Relaxed structures: I4/mmm Ba2ZrS4(001) on P63mc ZnO(10-10)

2 cells of Ba2ZrS4(001) on 3 of ZnO(10-10), with [010] along [0001]; the film is strained by +4.9% and −2.2% in the plane and −0.4% along its normal. The learned potential PET-MAD placed the film on the substrate, for up to three pairs of terminations. DFT then relaxed up to 6 Å on each side of the interface, with the rest of the substrate held and the rest of the film rigid, and the same atoms of each slab alone.

The interface (12 Ba, 48 O, 24 S, 48 Zn and 6 Zr atoms), relaxed in r2SCAN+rVV10:
138
Lattice="0 5.2019 0 -9.6961 0 0 0 0 57.6" pbc="T T F"
O -8.083 3.217 7.128
O -4.851 3.217 7.128
O -1.619 3.217 7.128
Zn -8.087 5.027 7.451
Zn -4.855 5.027 7.451
Zn -1.623 5.027 7.451
Zn -6.467 2.608 7.93
Zn -3.235 2.608 7.93
Zn -0.003 2.608 7.93
O -6.471 0.644 8.056
O -3.239 0.644 8.056
O -0.007 0.644 8.056
O -6.465 3.235 9.886
O -3.233 3.235 9.886
O -0.001 3.235 9.886
Zn -6.465 5.194 9.959
Zn -3.233 5.194 9.959
Zn -0.001 5.194 9.959
O -8.081 0.644 10.835
O -4.849 0.644 10.835
O -1.617 0.644 10.835
Zn -8.081 2.624 10.803
Zn -4.849 2.624 10.803
Zn -1.617 2.624 10.803
Zn -8.08 0.002 12.689
Zn -4.848 0.002 12.689
Zn -1.616 0.002 12.689
O -8.08 3.228 12.689
O -4.848 3.228 12.689
O -1.616 3.228 12.689
O -6.464 0.627 13.622
O -3.232 0.627 13.622
O 0 0.627 13.622
Zn -6.464 2.603 13.622
Zn -3.232 2.603 13.622
Zn 0 2.603 13.622
Zn -6.464 0.002 15.488
Zn -3.232 0.002 15.488
Zn 0 0.002 15.488
O -6.464 3.228 15.488
O -3.232 3.228 15.488
O 0 3.228 15.488
O -8.08 0.627 16.421
O -4.848 0.627 16.421
O -1.616 0.627 16.421
Zn -8.08 2.603 16.421
Zn -4.848 2.603 16.421
Zn -1.616 2.603 16.421
Zn -8.08 0.002 18.287
Zn -4.848 0.002 18.287
Zn -1.616 0.002 18.287
O -8.08 3.228 18.287
O -4.848 3.228 18.287
O -1.616 3.228 18.287
O -6.464 0.627 19.22
O -3.232 0.627 19.22
O 0 0.627 19.22
Zn -6.464 2.603 19.22
Zn -3.232 2.603 19.22
Zn 0 2.603 19.22
Zn -6.464 0.002 21.086
Zn -3.232 0.002 21.086
Zn 0 0.002 21.086
O -6.464 3.228 21.086
O -3.232 3.228 21.086
O 0 3.228 21.086
O -8.08 0.627 22.019
O -4.848 0.627 22.019
O -1.616 0.627 22.019
Zn -8.08 2.603 22.019
Zn -4.848 2.603 22.019
Zn -1.616 2.603 22.019
Zn -8.095 0.004 23.876
Zn -4.832 0.004 23.876
Zn -1.616 0.013 23.904
O -8.047 3.232 23.887
O -4.88 3.232 23.887
O -1.615 3.238 23.866
Zn -9.681 2.596 24.748
Zn -3.246 2.596 24.748
O -9.691 0.629 24.83
O -6.464 0.64 24.767
O -3.237 0.629 24.831
Zn -6.463 2.608 24.876
O -9.686 3.255 26.596
O -3.24 3.255 26.596
Zn -6.463 5.192 26.591
Zn -9.634 0.025 26.739
Zn -3.292 0.025 26.739
O -6.463 3.203 26.796
Zn -1.615 2.561 27.344
O -8.001 0.607 27.627
O -4.925 0.608 27.627
O -1.615 0.659 27.581
Zn -8.145 2.553 27.627
Zn -4.781 2.553 27.628
S -9.13 3.042 29.686
S -3.791 3.042 29.685
Ba -6.462 0.196 29.796
Ba -1.612 0.346 30.095
S -6.461 2.888 32.006
S -8.853 0.341 32.272
S -4.067 0.339 32.271
Zr -8.88 2.938 32.258
Zr -4.041 2.931 32.257
S -1.613 2.922 32.317
Ba -6.459 0.352 34.445
Ba -1.611 0.352 34.445
S -8.886 2.952 34.796
S -4.038 2.952 34.796
S -6.462 0.351 37.509
S -1.614 0.351 37.509
Ba -8.883 2.953 37.861
Ba -4.035 2.953 37.861
S -8.885 0.354 40.078
Zr -6.461 0.352 40.077
S -4.037 0.354 40.078
Zr -1.613 0.352 40.077
S -6.455 2.952 40.077
S -1.607 2.952 40.077
Ba -8.883 2.953 42.294
Ba -4.035 2.953 42.294
S -6.462 0.351 42.646
S -1.614 0.351 42.646
S -8.886 2.952 45.359
S -4.038 2.952 45.359
Ba -6.459 0.352 45.71
Ba -1.611 0.352 45.71
S -8.877 0.347 47.94
S -4.029 0.347 47.94
S -6.46 2.945 47.903
S -1.612 2.945 47.903
Zr -8.883 2.953 47.965
Zr -4.035 2.953 47.965
Ba -6.451 0.349 50.038
Ba -1.603 0.349 50.038
S -8.889 2.948 50.486
S -4.041 2.948 50.486

The strained slab of I4/mmm Ba2ZrS4(001) alone (12 Ba, 24 S and 6 Zr atoms), relaxed in r2SCAN+rVV10:
42
Lattice="0 5.2019 0 -9.6961 0 0 0 0 34.56" pbc="T T F"
S -8.885 2.951 6.872
S -4.037 2.951 6.872
Ba -6.457 0.354 7.32
Ba -1.609 0.354 7.32
S -8.88 0.352 9.422
S -4.032 0.352 9.422
Zr -8.885 2.953 9.397
S -6.461 2.956 9.449
Zr -4.037 2.953 9.397
S -1.613 2.956 9.449
Ba -6.458 0.356 11.647
Ba -1.61 0.356 11.647
S -8.885 2.957 11.999
S -4.037 2.957 11.999
S -6.461 0.356 14.712
S -1.613 0.356 14.712
Ba -8.883 2.958 15.063
Ba -4.035 2.958 15.063
S -8.884 0.359 17.28
Zr -6.46 0.356 17.28
S -4.037 0.359 17.28
Zr -1.612 0.356 17.28
S -6.455 2.957 17.28
S -1.607 2.957 17.28
Ba -8.882 2.957 19.497
Ba -4.034 2.957 19.497
S -6.461 0.356 19.849
S -1.613 0.356 19.849
S -8.885 2.957 22.561
S -4.037 2.957 22.561
Ba -6.459 0.357 22.913
Ba -1.611 0.357 22.913
S -8.877 0.352 25.142
S -4.029 0.352 25.142
S -6.459 2.95 25.106
S -1.611 2.95 25.106
Zr -8.883 2.958 25.168
Zr -4.034 2.958 25.168
Ba -6.451 0.353 27.241
Ba -1.603 0.353 27.241
S -8.889 2.953 27.688
S -4.041 2.953 27.688
